Relaxed surfaces of Sc2MoO6 (P321)

Miller indices refer to the conventional cell with roughly a = 8.7 Å, c = 4.8 Å. A slab's termination, or an adsorbate's site, needn't be the most stable one. Unless it was free, the lattice is the bulk crystal's, which may come from another functional.

A (10-10) slab (6 Mo, 36 O and 12 Sc atoms), relaxed in r2SCAN+U with the first 18 atoms held:
54
Lattice="-9.5372 0 0 -4.7686 -8.7193 0 0 0 21.8115" pbc="T T F"
O -8.228 -4.314 8.801
O -3.46 -4.314 8.801
O -8.225 -1.284 8.804
O -3.456 -1.284 8.804
O -12.993 -7.272 9.087
O -8.225 -7.272 9.087
Sc -9.537 -2.762 9.485
Sc -4.769 -2.762 9.485
Mo -7.153 0 9.734
Mo -2.384 0 9.734
Sc -11.922 -5.656 10.005
Sc -7.153 -5.656 10.005
O -6.077 -1.394 10.487
O -1.309 -1.394 10.487
O -10.846 -7.37 10.565
O -6.077 -7.37 10.565
O -10.599 -4.216 10.671
O -5.83 -4.216 10.671
O -7.498 -3.158 6.017
O -2.726 -3.158 6.02
O -13.207 -8.705 6.368
O -8.431 -8.703 6.37
O -8.367 -5.678 6.473
O -3.594 -5.678 6.472
Sc -7.195 -1.331 7.001
Sc -2.424 -1.328 7.002
Mo -7.301 -4.478 7.215
Mo -2.532 -4.478 7.218
Sc -9.333 -7.362 7.378
Sc -4.565 -7.363 7.376
O -10.793 -5.656 7.763
O -6.024 -5.659 7.756
O -10.765 -2.922 8.014
O -6 -2.926 8.011
O -10.861 -8.662 8.129
O -6.091 -8.66 8.132
O -8.146 -0.135 11.346
O -3.38 -0.127 11.347
O -8.415 -5.725 11.438
O -3.621 -5.73 11.466
O -3.606 -3.066 11.805
O -8.374 -3.071 11.907
Sc -9.551 -7.471 12.165
Sc -4.787 -7.479 12.169
Mo -9.681 -4.289 12.276
Mo -4.898 -4.29 12.257
Sc -6.844 -1.5 12.391
Sc -2.092 -1.503 12.382
O -5.817 -0.077 13.097
O -1.044 -0.094 13.094
O -10.704 -3.166 13.205
O -5.864 -3.14 13.213
O -9.991 -5.732 13.294
O -5.256 -5.734 13.264

A (10-10) slab (6 Mo, 36 O and 12 Sc atoms), relaxed in r2SCAN+U with the first 18 atoms held:
54
Lattice="-9.5372 0 0 -4.7686 -8.7193 0 0 0 21.8115" pbc="T T F"
O -7.498 -3.158 6.017
O -2.726 -3.158 6.02
O -13.207 -8.705 6.368
O -8.431 -8.703 6.37
O -8.367 -5.678 6.473
O -3.594 -5.678 6.472
Sc -7.195 -1.331 7.001
Sc -2.424 -1.328 7.002
Mo -7.301 -4.478 7.215
Mo -2.532 -4.478 7.218
Sc -9.333 -7.362 7.378
Sc -4.565 -7.363 7.376
O -10.793 -5.656 7.763
O -6.024 -5.659 7.756
O -10.765 -2.922 8.014
O -6 -2.926 8.011
O -10.861 -8.662 8.129
O -6.091 -8.66 8.132
O -8.218 -4.262 8.796
O -3.441 -4.283 8.791
O -3.401 -1.304 8.826
O -8.174 -1.288 8.869
O -8.196 -7.293 9.067
O -12.946 -7.243 9.13
Sc -9.597 -2.739 9.437
Sc -4.786 -2.712 9.491
Mo -2.352 -0.016 9.741
Mo -11.894 -8.694 9.771
Sc -7.211 -5.703 10.009
Sc -11.876 -5.572 10.114
O -6.026 -7.323 10.495
O -1.234 -1.362 10.507
O -5.975 -1.337 10.544
O -10.799 -7.28 10.558
O -10.368 -4.226 10.745
O -5.874 -4.222 10.669
O -3.355 -0.113 11.34
O -3.551 -3.15 11.377
O -8.073 -0.165 11.395
O -8.412 -5.754 11.478
O -3.475 -5.751 11.685
Sc -4.827 -7.553 12.152
Sc -9.519 -7.449 12.177
Mo -4.834 -4.329 12.155
Sc -2.145 -1.586 12.34
Mo -9.569 -4.308 12.461
O -8.188 -3.176 12.534
Sc -6.686 -1.519 12.468
O -5.49 -5.77 13.021
O -1.075 -0.178 13.055
O -10.826 -3.248 13.171
O -5.397 -3.048 13.244
O -5.763 -0.045 13.161
O -9.842 -5.744 13.468

A (10-10) slab (6 Mo, 36 O and 12 Sc atoms), relaxed in r2SCAN+U with the first 18 atoms held:
54
Lattice="-9.5372 0 0 -4.7686 -8.7193 0 0 0 21.8115" pbc="T T F"
O -9.991 -5.732 6.017
O -5.256 -5.734 6.048
O -10.704 -3.166 6.106
O -5.864 -3.14 6.098
O -5.817 -0.077 6.214
O -1.044 -0.094 6.217
Sc -6.844 -1.5 6.921
Sc -2.092 -1.503 6.929
Mo -9.681 -4.289 7.036
Sc -9.551 -7.471 7.147
Sc -4.787 -7.479 7.143
Mo -4.898 -4.29 7.055
O -8.374 -3.071 7.405
O -3.606 -3.066 7.506
O -3.621 -5.73 7.846
O -8.415 -5.725 7.873
O -8.146 -0.135 7.965
O -3.38 -0.127 7.964
O -5.822 -4.259 8.644
O -10.576 -4.254 8.651
O -10.828 -7.338 8.8
O -6.059 -7.34 8.802
O -6.046 -1.378 8.805
O -1.28 -1.379 8.811
Sc -11.954 -5.683 9.315
Sc -7.195 -5.687 9.321
Mo -7.163 -0.016 9.574
Mo -2.392 -0.016 9.577
Sc -9.679 -2.738 9.913
Sc -4.895 -2.735 9.888
O -12.99 -7.293 10.246
O -8.22 -7.296 10.254
O -8.28 -4.259 10.527
O -3.517 -4.269 10.526
O -8.228 -1.323 10.467
O -3.461 -1.322 10.468
O -10.889 -8.699 11.192
O -6.123 -8.704 11.196
O -10.837 -2.914 11.402
O -6.062 -2.914 11.379
O -6.106 -5.654 11.564
O -10.881 -5.649 11.566
Sc -9.402 -7.355 11.924
Sc -4.629 -7.365 11.92
Mo -7.391 -4.477 12.112
Mo -2.639 -4.482 12.115
Sc -7.261 -1.337 12.323
Sc -2.51 -1.335 12.329
O -8.453 -5.684 12.845
O -13.271 -8.702 12.928
O -8.512 -8.696 12.934
O -3.687 -5.696 12.854
O -7.616 -3.156 13.307
O -2.884 -3.157 13.302

A (10-10) slab with H added as an adsorbate (1 H, 6 Mo, 36 O and 12 Sc atoms, net moment 1 μB), relaxed in r2SCAN+U with the first 18 atoms held:
55
Lattice="-9.5372 0 0 -4.7686 -8.7193 0 0 0 21.8115" pbc="T T F"
O -9.991 -5.732 6.017
O -5.256 -5.734 6.048
O -10.704 -3.166 6.106
O -5.864 -3.14 6.098
O -5.817 -0.077 6.214
O -1.044 -0.094 6.217
Sc -6.844 -1.5 6.921
Sc -2.092 -1.503 6.929
Mo -9.681 -4.289 7.036
Sc -9.551 -7.471 7.147
Sc -4.787 -7.479 7.143
Mo -4.898 -4.29 7.055
O -8.374 -3.071 7.405
O -3.606 -3.066 7.506
O -3.621 -5.73 7.846
O -8.415 -5.725 7.873
O -8.146 -0.135 7.965
O -3.38 -0.127 7.964
O -5.814 -4.28 8.646
O -10.564 -4.233 8.657
O -10.77 -7.269 8.792
O -6.056 -7.348 8.82
O -6.038 -1.452 8.783
O -1.29 -1.371 8.822
Sc -11.952 -5.668 9.291
Sc -7.195 -5.691 9.315
Mo -11.912 -8.692 9.532
Mo -2.415 -0.019 9.567
Sc -4.893 -2.736 9.848
Sc -9.683 -2.707 9.948
O -8.216 -7.303 10.271
O -13.001 -7.194 10.268
O -3.477 -1.323 10.466
O -8.31 -4.289 10.565
O -3.481 -4.269 10.556
O -8.276 -1.345 10.572
O -10.889 -8.681 11.205
O -1.363 0 11.229
O -6.092 -5.658 11.429
O -10.865 -2.926 11.42
O -6.013 -2.938 11.424
Sc -4.725 -7.261 11.741
O -10.841 -5.654 11.799
Sc -9.401 -7.387 11.943
Mo -7.381 -4.495 12.105
Mo -2.655 -4.511 12.168
Sc -7.189 -1.411 12.195
Sc -2.534 -1.365 12.318
O -8.311 -5.757 12.895
O -3.772 -5.717 12.86
O -13.272 -8.621 13.045
O -3.78 -0.023 12.964
O -7.669 -3.155 13.265
O -2.876 -3.186 13.355
H -13.103 -8.234 13.91

A (10-10) slab with H added as an adsorbate (1 H, 6 Mo, 36 O and 12 Sc atoms, net moment 1 μB), relaxed in r2SCAN+U with the first 18 atoms held:
55
Lattice="-9.5372 0 0 -4.7686 -8.7193 0 0 0 21.8115" pbc="T T F"
O -7.498 -3.158 6.017
O -2.726 -3.158 6.02
O -13.207 -8.705 6.368
O -8.431 -8.703 6.37
O -8.367 -5.678 6.473
O -3.594 -5.678 6.472
Sc -7.195 -1.331 7.001
Sc -2.424 -1.328 7.002
Mo -7.301 -4.478 7.215
Mo -2.532 -4.478 7.218
Sc -9.333 -7.362 7.378
Sc -4.565 -7.363 7.376
O -10.793 -5.656 7.763
O -6.024 -5.659 7.756
O -10.765 -2.922 8.014
O -6 -2.926 8.011
O -10.861 -8.662 8.129
O -6.091 -8.66 8.132
O -3.43 -4.308 8.803
O -8.215 -4.244 8.792
O -3.421 -1.353 8.788
O -8.16 -1.291 8.877
O -12.929 -7.262 9.143
O -8.245 -7.23 9.056
Sc -9.615 -2.724 9.449
Sc -4.747 -2.703 9.456
Mo -7.121 -8.687 9.719
Mo -7.09 -0.001 9.753
Sc -7.227 -5.699 9.994
Sc -11.812 -5.602 10.058
O -5.968 -7.232 10.489
O -5.957 -1.345 10.548
O -10.773 -7.3 10.559
O -1.158 -1.395 10.585
O -5.878 -4.219 10.71
O -10.357 -4.244 10.764
O -3.541 -3.137 11.426
O -8.046 -0.176 11.416
O -3.304 -0.118 11.372
O -8.396 -5.748 11.512
O -3.48 -5.762 11.608
Sc -4.711 -7.476 11.971
Sc -9.484 -7.47 12.158
Mo -4.84 -4.343 12.174
Sc -2.188 -1.725 12.19
Mo -9.545 -4.327 12.48
Sc -6.676 -1.516 12.465
O -8.166 -3.196 12.593
O -5.405 -5.805 13.064
O -1.033 -0.135 13.149
O -10.804 -3.241 13.186
O -5.726 -0.064 13.167
O -5.408 -3.078 13.269
O -9.835 -5.757 13.49
H -5.937 -8.621 14.072

A (10-10) slab with H added as an adsorbate (1 H, 6 Mo, 36 O and 12 Sc atoms, net moment 1 μB), relaxed in r2SCAN+U with the first 18 atoms held:
55
Lattice="-9.5372 0 0 -4.7686 -8.7193 0 0 0 21.8115" pbc="T T F"
O -7.498 -3.158 6.017
O -2.726 -3.158 6.02
O -13.207 -8.705 6.368
O -8.431 -8.703 6.37
O -8.367 -5.678 6.473
O -3.594 -5.678 6.472
Sc -7.195 -1.331 7.001
Sc -2.424 -1.328 7.002
Mo -7.301 -4.478 7.215
Mo -2.532 -4.478 7.218
Sc -9.333 -7.362 7.378
Sc -4.565 -7.363 7.376
O -10.793 -5.656 7.763
O -6.024 -5.659 7.756
O -10.765 -2.922 8.014
O -6 -2.926 8.011
O -10.861 -8.662 8.129
O -6.091 -8.66 8.132
O -8.187 -4.271 8.801
O -3.44 -4.272 8.807
O -3.44 -1.352 8.809
O -8.152 -1.297 8.843
O -12.953 -7.288 9.08
O -8.177 -7.245 9.126
Sc -9.576 -2.675 9.44
Sc -4.812 -2.718 9.422
Mo -7.096 -0.003 9.741
Mo -2.337 -0.034 9.771
Sc -11.986 -5.701 10.025
Sc -7.033 -5.692 10.006
O -10.774 -7.306 10.503
O -5.966 -1.331 10.546
O -5.979 -7.266 10.606
O -1.218 -1.453 10.593
O -10.531 -4.284 10.667
O -5.608 -4.248 10.737
O -8.081 -0.093 11.355
O -3.585 -5.75 11.545
O -8.305 -3.011 11.491
O -3.264 -0.219 11.499
O -8.266 -5.723 11.634
Sc -9.49 -7.611 12.085
Mo -9.432 -4.263 12.081
Sc -4.75 -7.472 12.185
Sc -6.832 -1.465 12.398
Mo -4.844 -4.305 12.452
Sc -1.922 -1.538 12.487
O -3.453 -3.194 12.566
O -5.795 -0.07 13.131
O -6.088 -3.215 13.167
O -0.846 -0.165 13.198
O -9.992 -5.856 13.25
O -10.272 -3.27 13.276
O -5.14 -5.742 13.452
H -10.683 -5.704 13.901

A (10-10) slab with H added as an adsorbate (1 H, 6 Mo, 36 O and 12 Sc atoms, net moment 1 μB), relaxed in r2SCAN+U with the first 18 atoms held:
55
Lattice="-9.5372 0 0 -4.7686 -8.7193 0 0 0 21.8115" pbc="T T F"
O -7.498 -3.158 6.017
O -2.726 -3.158 6.02
O -13.207 -8.705 6.368
O -8.431 -8.703 6.37
O -8.367 -5.678 6.473
O -3.594 -5.678 6.472
Sc -7.195 -1.331 7.001
Sc -2.424 -1.328 7.002
Mo -7.301 -4.478 7.215
Mo -2.532 -4.478 7.218
Sc -9.333 -7.362 7.378
Sc -4.565 -7.363 7.376
O -10.793 -5.656 7.763
O -6.024 -5.659 7.756
O -10.765 -2.922 8.014
O -6 -2.926 8.011
O -10.861 -8.662 8.129
O -6.091 -8.66 8.132
O -8.197 -4.299 8.799
O -3.443 -4.26 8.806
O -8.172 -1.287 8.815
O -3.41 -1.285 8.872
O -12.962 -7.265 9.075
O -8.184 -7.238 9.16
Sc -4.844 -2.745 9.439
Sc -9.546 -2.73 9.502
Mo -11.91 -8.712 9.721
Mo -7.123 -8.714 9.772
Sc -11.914 -5.655 10.042
Sc -7.161 -5.593 10.158
O -10.776 -7.328 10.461
O -6.002 -1.355 10.496
O -1.193 -1.318 10.544
O -6.047 -7.263 10.574
O -10.568 -4.213 10.655
O -5.591 -4.272 10.751
O -8.312 -3.029 11.288
O -8.12 -0.09 11.336
O -3.291 -0.2 11.404
O -3.561 -5.769 11.558
O -8.258 -5.764 11.827
Sc -9.624 -7.631 12.128
Sc -4.761 -7.463 12.16
Mo -9.484 -4.269 12.196
Sc -6.941 -1.6 12.295
Mo -4.825 -4.315 12.475
Sc -1.898 -1.554 12.468
O -3.437 -3.19 12.574
H -11.491 -5.856 12.891
O -10.526 -5.917 12.941
O -5.857 -0.213 13.065
O -6.097 -3.269 13.165
O -0.964 -0.091 13.158
O -10.138 -3.099 13.338
O -5.106 -5.761 13.466

A (10-10) slab with H added as an adsorbate (1 H, 6 Mo, 36 O and 12 Sc atoms, net moment 1 μB), relaxed in r2SCAN+U with the first 18 atoms held:
55
Lattice="-9.5372 0 0 -4.7686 -8.7193 0 0 0 21.8115" pbc="T T F"
O -9.991 -5.732 6.017
O -5.256 -5.734 6.048
O -10.704 -3.166 6.106
O -5.864 -3.14 6.098
O -5.817 -0.077 6.214
O -1.044 -0.094 6.217
Sc -6.844 -1.5 6.921
Sc -2.092 -1.503 6.929
Mo -9.681 -4.289 7.036
Sc -9.551 -7.471 7.147
Sc -4.787 -7.479 7.143
Mo -4.898 -4.29 7.055
O -8.374 -3.071 7.405
O -3.606 -3.066 7.506
O -3.621 -5.73 7.846
O -8.415 -5.725 7.873
O -8.146 -0.135 7.965
O -3.38 -0.127 7.964
O -5.812 -4.242 8.65
O -10.569 -4.275 8.652
O -10.824 -7.347 8.816
O -6.001 -7.271 8.798
O -6.056 -1.373 8.814
O -1.267 -1.447 8.789
Sc -11.953 -5.687 9.31
Sc -7.197 -5.67 9.299
Mo -7.139 -8.688 9.533
Mo -7.184 -0.02 9.564
Sc -9.678 -2.737 9.873
Sc -4.898 -2.708 9.919
O -12.985 -7.302 10.263
O -8.229 -7.2 10.281
O -8.241 -1.327 10.464
O -8.25 -4.265 10.561
O -3.547 -4.301 10.564
O -3.507 -1.346 10.566
O -10.895 -8.716 11.22
O -6.122 -8.69 11.213
O -10.865 -5.656 11.43
O -10.792 -2.939 11.442
O -6.09 -2.926 11.394
Sc -9.496 -7.252 11.751
O -6.066 -5.658 11.809
Sc -4.625 -7.404 11.942
Mo -2.627 -4.504 12.11
Mo -7.411 -4.511 12.17
Sc -2.44 -1.411 12.197
Sc -7.276 -1.372 12.31
O -3.544 -5.771 12.903
O -8.54 -5.71 12.861
O -8.527 -0.03 12.958
O -8.522 -8.625 13.053
O -2.926 -3.16 13.262
O -7.605 -3.189 13.362
H -8.338 -8.244 13.917

A (10-10) slab with H added as an adsorbate (1 H, 6 Mo, 36 O and 12 Sc atoms, net moment 1 μB), relaxed in r2SCAN+U with the first 18 atoms held:
55
Lattice="-9.5372 0 0 -4.7686 -8.7193 0 0 0 21.8115" pbc="T T F"
O -7.498 -3.158 6.017
O -2.726 -3.158 6.02
O -13.207 -8.705 6.368
O -8.431 -8.703 6.37
O -8.367 -5.678 6.473
O -3.594 -5.678 6.472
Sc -7.195 -1.331 7.001
Sc -2.424 -1.328 7.002
Mo -7.301 -4.478 7.215
Mo -2.532 -4.478 7.218
Sc -9.333 -7.362 7.378
Sc -4.565 -7.363 7.376
O -10.793 -5.656 7.763
O -6.024 -5.659 7.756
O -10.765 -2.922 8.014
O -6 -2.926 8.011
O -10.861 -8.662 8.129
O -6.091 -8.66 8.132
O -8.198 -4.267 8.792
O -3.433 -4.305 8.813
O -8.168 -1.301 8.821
O -3.441 -1.345 8.806
O -12.955 -7.285 9.086
O -8.204 -7.17 9.118
Sc -4.781 -2.717 9.399
Sc -9.58 -2.697 9.496
Mo -7.099 -0.056 9.73
Mo -7.11 -8.681 9.759
Sc -11.852 -5.754 9.881
Sc -7.152 -5.615 10.109
O -10.744 -7.355 10.455
O -6.018 -1.392 10.534
O -5.985 -7.208 10.573
O -10.588 -4.276 10.632
O -1.184 -1.433 10.602
O -5.503 -4.276 10.804
O -8.121 -0.103 11.327
O -8.281 -3.191 11.401
O -3.277 -0.181 11.41
O -3.315 -5.833 11.66
O -8.216 -5.772 11.774
Sc -9.554 -7.579 12.117
Mo -9.578 -4.353 12.14
Sc -4.798 -7.498 12.153
H -12.14 -5.804 12.336
Sc -6.964 -1.518 12.369
Sc -1.906 -1.534 12.447
Mo -4.908 -4.206 12.537
O -3.454 -3.183 12.601
O -10.365 -5.814 12.923
O -5.848 -0.157 13.061
O -10.173 -3.112 13.248
O -0.923 -0.094 13.19
O -6.129 -3.181 13.287
O -5.097 -5.735 13.401

A (10-10) slab with H added as an adsorbate (1 H, 6 Mo, 36 O and 12 Sc atoms, net moment 1 μB), relaxed in r2SCAN+U with the first 18 atoms held:
55
Lattice="-9.5372 0 0 -4.7686 -8.7193 0 0 0 21.8115" pbc="T T F"
O -7.498 -3.158 6.017
O -2.726 -3.158 6.02
O -13.207 -8.705 6.368
O -8.431 -8.703 6.37
O -8.367 -5.678 6.473
O -3.594 -5.678 6.472
Sc -7.195 -1.331 7.001
Sc -2.424 -1.328 7.002
Mo -7.301 -4.478 7.215
Mo -2.532 -4.478 7.218
Sc -9.333 -7.362 7.378
Sc -4.565 -7.363 7.376
O -10.793 -5.656 7.763
O -6.024 -5.659 7.756
O -10.765 -2.922 8.014
O -6 -2.926 8.011
O -10.861 -8.662 8.129
O -6.091 -8.66 8.132
O -8.204 -4.289 8.803
O -3.433 -4.247 8.795
O -8.2 -1.354 8.81
O -3.389 -1.311 8.856
O -8.176 -7.304 9.091
O -12.982 -7.209 9.074
Sc -9.554 -2.723 9.416
Sc -4.827 -2.713 9.478
Mo -11.891 -8.689 9.741
Mo -2.314 -0.029 9.736
Sc -11.903 -5.658 10.026
Sc -7.121 -5.702 9.975
O -6.001 -7.334 10.517
O -10.723 -7.232 10.522
O -1.199 -1.363 10.526
O -5.949 -1.428 10.621
O -5.759 -4.281 10.693
O -10.431 -4.238 10.745
O -8.028 -0.13 11.419
O -3.305 -0.134 11.381
O -8.317 -5.746 11.475
O -3.515 -5.761 11.571
O -3.486 -3.12 11.747
Sc -9.415 -7.385 11.977
Sc -4.748 -7.491 12.146
Mo -4.801 -4.309 12.246
O -8.235 -3.121 12.233
Mo -9.61 -4.296 12.381
Sc -6.794 -1.598 12.36
Sc -2.034 -1.522 12.392
O -0.976 -0.118 13.109
O -5.257 -5.743 13.24
O -5.647 -3.077 13.243
O -5.734 -0.006 13.243
O -9.905 -5.784 13.332
O -10.697 -3.203 13.264
H -10.623 -8.418 14.148

A (10-10) slab with H added as an adsorbate (1 H, 6 Mo, 36 O and 12 Sc atoms, net moment 1 μB), relaxed in r2SCAN+U with the first 18 atoms held:
55
Lattice="-9.5372 0 0 -4.7686 -8.7193 0 0 0 21.8115" pbc="T T F"
O -7.498 -3.158 6.017
O -2.726 -3.158 6.02
O -13.207 -8.705 6.368
O -8.431 -8.703 6.37
O -8.367 -5.678 6.473
O -3.594 -5.678 6.472
Sc -7.195 -1.331 7.001
Sc -2.424 -1.328 7.002
Mo -7.301 -4.478 7.215
Mo -2.532 -4.478 7.218
Sc -9.333 -7.362 7.378
Sc -4.565 -7.363 7.376
O -10.793 -5.656 7.763
O -6.024 -5.659 7.756
O -10.765 -2.922 8.014
O -6 -2.926 8.011
O -10.861 -8.662 8.129
O -6.091 -8.66 8.132
O -8.21 -4.289 8.804
O -3.436 -4.257 8.794
O -8.204 -1.342 8.811
O -3.393 -1.308 8.844
O -8.188 -7.305 9.087
O -12.988 -7.189 9.101
Sc -9.551 -2.722 9.405
Sc -4.811 -2.71 9.489
Mo -11.896 -8.676 9.742
Mo -2.319 -0.034 9.73
Sc -7.153 -5.713 9.97
Sc -11.914 -5.621 10.065
O -6.011 -7.336 10.506
O -10.743 -7.219 10.535
O -1.21 -1.367 10.515
O -5.952 -1.426 10.622
O -5.802 -4.279 10.674
O -10.392 -4.234 10.755
O -8.032 -0.15 11.42
O -3.324 -0.134 11.367
O -8.336 -5.753 11.481
O -3.513 -3.141 11.533
O -3.477 -5.758 11.668
Sc -9.425 -7.383 11.985
Sc -4.783 -7.527 12.14
Mo -4.811 -4.327 12.193
Mo -9.607 -4.302 12.415
O -8.211 -3.15 12.379
Sc -6.769 -1.608 12.366
Sc -2.085 -1.558 12.358
O -5.396 -5.763 13.121
O -1.009 -0.162 13.082
O -10.765 -3.23 13.24
O -5.514 -3.05 13.239
O -5.743 -0.007 13.251
O -9.901 -5.788 13.363
H -10.621 -8.44 14.162

A (10-10) slab with H added as an adsorbate (1 H, 6 Mo, 36 O and 12 Sc atoms, net moment 1 μB), relaxed in r2SCAN+U with the first 18 atoms held:
55
Lattice="-9.5372 0 0 -4.7686 -8.7193 0 0 0 21.8115" pbc="T T F"
O -7.498 -3.158 6.017
O -2.726 -3.158 6.02
O -13.207 -8.705 6.368
O -8.431 -8.703 6.37
O -8.367 -5.678 6.473
O -3.594 -5.678 6.472
Sc -7.195 -1.331 7.001
Sc -2.424 -1.328 7.002
Mo -7.301 -4.478 7.215
Mo -2.532 -4.478 7.218
Sc -9.333 -7.362 7.378
Sc -4.565 -7.363 7.376
O -10.793 -5.656 7.763
O -6.024 -5.659 7.756
O -10.765 -2.922 8.014
O -6 -2.926 8.011
O -10.861 -8.662 8.129
O -6.091 -8.66 8.132
O -8.208 -4.288 8.786
O -3.452 -4.256 8.798
O -8.172 -1.301 8.848
O -3.4 -1.285 8.869
O -12.967 -7.27 9.075
O -8.18 -7.248 9.129
Sc -4.832 -2.722 9.436
Sc -9.574 -2.787 9.562
Mo -11.934 -8.706 9.714
Mo -7.106 -8.692 9.762
Sc -11.919 -5.627 10.039
Sc -7.136 -5.559 10.12
O -10.792 -7.302 10.472
O -6.033 -7.267 10.549
O -5.99 -1.335 10.518
O -1.191 -1.314 10.542
O -10.591 -4.243 10.722
O -5.619 -4.192 10.766
O -8.334 -3.103 11.352
O -3.307 -0.184 11.388
O -8.108 -0.1 11.353
O -3.655 -5.717 11.469
O -8.294 -5.842 11.638
Sc -9.529 -7.502 12.004
Sc -4.748 -7.433 12.158
Sc -7.056 -1.801 12.157
Mo -9.635 -4.385 12.368
Mo -4.787 -4.301 12.47
Sc -1.902 -1.506 12.463
O -3.417 -3.163 12.562
O -10.257 -5.927 13.108
O -5.86 -0.208 13.116
O -6.059 -3.239 13.19
O -1.008 -0.001 13.152
O -10.172 -2.96 13.294
O -5.051 -5.735 13.485
H -5.977 -0.01 14.05

A (10-10) slab with H added as an adsorbate (1 H, 6 Mo, 36 O and 12 Sc atoms, net moment 1 μB), relaxed in r2SCAN+U with the first 18 atoms held:
55
Lattice="-9.5372 0 0 -4.7686 -8.7193 0 0 0 21.8115" pbc="T T F"
O -7.498 -3.158 6.017
O -2.726 -3.158 6.02
O -13.207 -8.705 6.368
O -8.431 -8.703 6.37
O -8.367 -5.678 6.473
O -3.594 -5.678 6.472
Sc -7.195 -1.331 7.001
Sc -2.424 -1.328 7.002
Mo -7.301 -4.478 7.215
Mo -2.532 -4.478 7.218
Sc -9.333 -7.362 7.378
Sc -4.565 -7.363 7.376
O -10.793 -5.656 7.763
O -6.024 -5.659 7.756
O -10.765 -2.922 8.014
O -6 -2.926 8.011
O -10.861 -8.662 8.129
O -6.091 -8.66 8.132
O -8.193 -4.27 8.793
O -3.452 -4.28 8.802
O -3.425 -1.339 8.807
O -8.161 -1.307 8.85
O -12.97 -7.294 9.08
O -8.202 -7.191 9.132
Sc -4.785 -2.701 9.402
Sc -9.591 -2.725 9.502
Mo -7.133 -0.007 9.719
Mo -7.084 -8.693 9.755
Sc -11.989 -5.688 10.011
Sc -7.058 -5.621 10.047
O -10.785 -7.304 10.473
O -5.969 -1.337 10.536
O -5.964 -7.235 10.576
O -1.175 -1.441 10.599
O -10.613 -4.276 10.712
O -5.577 -4.192 10.77
O -8.301 -3.149 11.445
O -3.266 -0.182 11.427
O -8.084 -0.12 11.354
O -3.605 -5.739 11.517
O -8.234 -5.772 11.647
Sc -9.451 -7.498 11.941
Sc -4.749 -7.45 12.176
Mo -9.596 -4.382 12.202
Sc -6.988 -1.743 12.2
Mo -4.779 -4.295 12.466
Sc -1.878 -1.523 12.457
O -3.381 -3.195 12.59
O -10.184 -5.848 13.059
O -5.817 -0.134 13.103
O -6.014 -3.186 13.203
O -0.915 -0.078 13.193
O -10.153 -3.123 13.298
O -5.098 -5.726 13.466
H -10.669 -8.659 14.041

A (10-10) slab with H added as an adsorbate (1 H, 6 Mo, 36 O and 12 Sc atoms, net moment 1 μB), relaxed in r2SCAN+U with the first 18 atoms held:
55
Lattice="-9.5372 0 0 -4.7686 -8.7193 0 0 0 21.8115" pbc="T T F"
O -7.498 -3.158 6.017
O -2.726 -3.158 6.02
O -13.207 -8.705 6.368
O -8.431 -8.703 6.37
O -8.367 -5.678 6.473
O -3.594 -5.678 6.472
Sc -7.195 -1.331 7.001
Sc -2.424 -1.328 7.002
Mo -7.301 -4.478 7.215
Mo -2.532 -4.478 7.218
Sc -9.333 -7.362 7.378
Sc -4.565 -7.363 7.376
O -10.793 -5.656 7.763
O -6.024 -5.659 7.756
O -10.765 -2.922 8.014
O -6 -2.926 8.011
O -10.861 -8.662 8.129
O -6.091 -8.66 8.132
O -8.198 -4.309 8.802
O -3.448 -4.243 8.794
O -8.189 -1.355 8.788
O -3.392 -1.29 8.877
O -8.16 -7.262 9.143
O -13.014 -7.231 9.056
Sc -4.848 -2.725 9.445
Sc -9.515 -2.705 9.458
Mo -11.89 -8.688 9.717
Mo -2.321 -0.001 9.754
Sc -11.996 -5.701 9.992
Sc -7.048 -5.6 10.062
O -10.739 -7.233 10.491
O -1.186 -1.343 10.55
O -6.007 -7.298 10.562
O -5.926 -1.397 10.582
O -10.649 -4.218 10.714
O -5.587 -4.244 10.767
O -8.307 -3.145 11.424
O -3.277 -0.176 11.417
O -8.073 -0.121 11.371
O -3.625 -5.751 11.513
O -8.253 -5.765 11.611
Sc -9.484 -7.479 11.973
Sc -4.715 -7.471 12.16
Mo -9.612 -4.345 12.177
Sc -6.957 -1.732 12.186
Mo -4.772 -4.327 12.481
Sc -1.906 -1.515 12.465
O -3.393 -3.198 12.597
O -10.176 -5.805 13.068
O -5.804 -0.143 13.148
O -6.031 -3.242 13.188
O -0.958 -0.062 13.171
O -10.171 -3.075 13.27
O -5.065 -5.757 13.491
H -10.685 -8.656 14.08
